Relaxed structures: Ge/Ge0.875Sn0.125 on Si0.25Ge0.75(001)

Each layer is strained to the substrate's lattice, and an alloy is one quasirandom cell.

Bulk Ge0.875Sn0.125, strained in its (001) plane (28 Ge and 4 Sn atoms), relaxed in r2SCAN+rVV10:
32
Lattice="7.9139 0 0 0 7.9139 0 0 0 11.7892" pbc="T T T"
Ge 0.02 0.007 0.737
Ge 0.034 3.957 0.753
Ge 3.941 7.854 0.844
Ge 3.928 4.016 0.861
Ge 1.946 3.97 2.232
Ge 5.97 3.985 2.211
Ge 1.948 7.899 2.238
Ge 5.97 7.881 2.213
Ge 1.897 1.993 3.587
Ge 6.022 1.976 3.607
Ge 1.965 5.915 3.684
Ge 5.954 5.932 3.708
Ge 0.034 1.997 5.103
Sn 3.931 1.991 5.118
Ge 0.02 5.917 5.128
Ge 3.941 5.907 5.141
Ge 0.098 7.911 6.495
Ge 0.023 3.962 6.585
Ge 3.839 7.829 6.607
Ge 3.945 4.022 6.696
Sn 5.961 0.049 8.017
Ge 5.975 3.931 8.033
Ge 1.948 3.988 8.111
Ge 1.932 7.875 8.098
Ge 1.9 1.973 9.491
Ge 6.031 2.072 9.562
Ge 1.954 5.934 9.614
Sn 5.934 5.866 9.701
Ge 0.025 1.997 11.056
Sn 3.948 1.991 11.062
Ge 0.098 5.928 11.159
Ge 3.84 5.923 11.176

A superlattice of the two layers (91 Ge and 5 Sn atoms), relaxed in r2SCAN:
96
Lattice="7.9139 0 0 0 7.9139 0 0 0 34.7623" pbc="T T T"
Ge 7.9 0.007 0.673
Ge 7.905 3.954 0.664
Ge 3.963 4.051 0.739
Ge 3.966 7.824 0.749
Ge 1.96 3.975 2.122
Ge 5.952 3.98 2.136
Ge 1.96 7.898 2.125
Ge 5.952 7.894 2.146
Ge 1.982 1.98 3.537
Ge 5.933 1.982 3.545
Ge 1.951 5.936 3.573
Ge 5.964 5.935 3.588
Ge 0.003 1.98 4.973
Ge 3.956 1.98 4.977
Ge 0.004 5.935 5.027
Ge 3.954 5.935 4.977
Ge 0.004 0.013 6.424
Ge 3.958 0 6.409
Ge 0.004 3.945 6.425
Ge 3.957 3.957 6.409
Ge 1.984 0.004 7.846
Ge 5.935 0.003 7.844
Ge 1.984 3.952 7.845
Ge 5.935 3.953 7.844
Ge 1.985 1.978 9.274
Ge 5.936 1.978 9.275
Ge 1.982 5.934 9.27
Ge 5.939 5.934 9.271
Ge 0.005 1.978 10.7
Ge 3.959 1.978 10.699
Ge 0.005 5.933 10.701
Ge 3.959 5.933 10.7
Ge 0.007 0 12.128
Ge 3.957 0.002 12.123
Ge 0.006 3.954 12.133
Ge 3.959 3.951 12.128
Ge 5.935 0.003 13.544
Ge 1.986 0.001 13.56
Ge 5.935 3.949 13.555
Ge 1.986 3.95 13.563
Ge 1.982 1.974 15.001
Ge 5.94 1.97 14.987
Ge 1.993 5.934 14.983
Ge 5.926 5.939 14.962
Ge 3.968 1.97 16.426
Ge 7.91 1.97 16.429
Ge 3.971 5.938 16.42
Ge 7.906 5.938 16.37
Ge 3.978 3.955 17.844
Ge 7.896 3.986 17.811
Ge 7.911 7.879 17.833
Ge 3.967 7.909 17.866
Ge 1.964 3.985 19.213
Ge 5.953 3.97 19.291
Ge 1.967 7.882 19.27
Ge 5.955 7.892 19.295
Ge 1.894 2.005 20.594
Ge 6.025 1.974 20.692
Ge 1.992 5.902 20.717
Ge 5.926 5.929 20.767
Ge 0.052 1.999 22.154
Sn 3.911 1.994 22.165
Ge 0.025 5.911 22.154
Ge 3.935 5.902 22.214
Ge 0.103 7.903 23.539
Ge 0.026 3.967 23.634
Ge 3.83 7.835 23.664
Ge 3.94 4.015 23.758
Sn 5.962 0.051 25.07
Ge 5.976 3.933 25.089
Ge 1.945 3.99 25.17
Ge 1.927 7.873 25.157
Ge 1.896 1.974 26.548
Ge 6.031 2.076 26.623
Ge 1.952 5.933 26.674
Sn 5.93 5.867 26.767
Ge 0.028 2.002 28.119
Sn 3.942 1.997 28.125
Ge 0.102 5.923 28.225
Ge 3.83 5.919 28.245
Ge 0.021 0.01 29.583
Ge 0.047 3.955 29.62
Ge 3.906 4.015 29.733
Ge 3.932 7.857 29.695
Ge 5.968 3.993 31.05
Ge 5.969 7.881 31.047
Ge 1.939 3.964 31.147
Ge 1.94 7.912 31.097
Ge 6.016 1.979 32.426
Ge 1.892 1.968 32.509
Ge 5.96 5.938 32.543
Ge 1.951 5.95 32.569
Sn 3.977 1.976 33.993
Ge 7.889 1.976 33.977
Ge 3.962 5.943 33.979
Ge 7.906 5.942 34.013
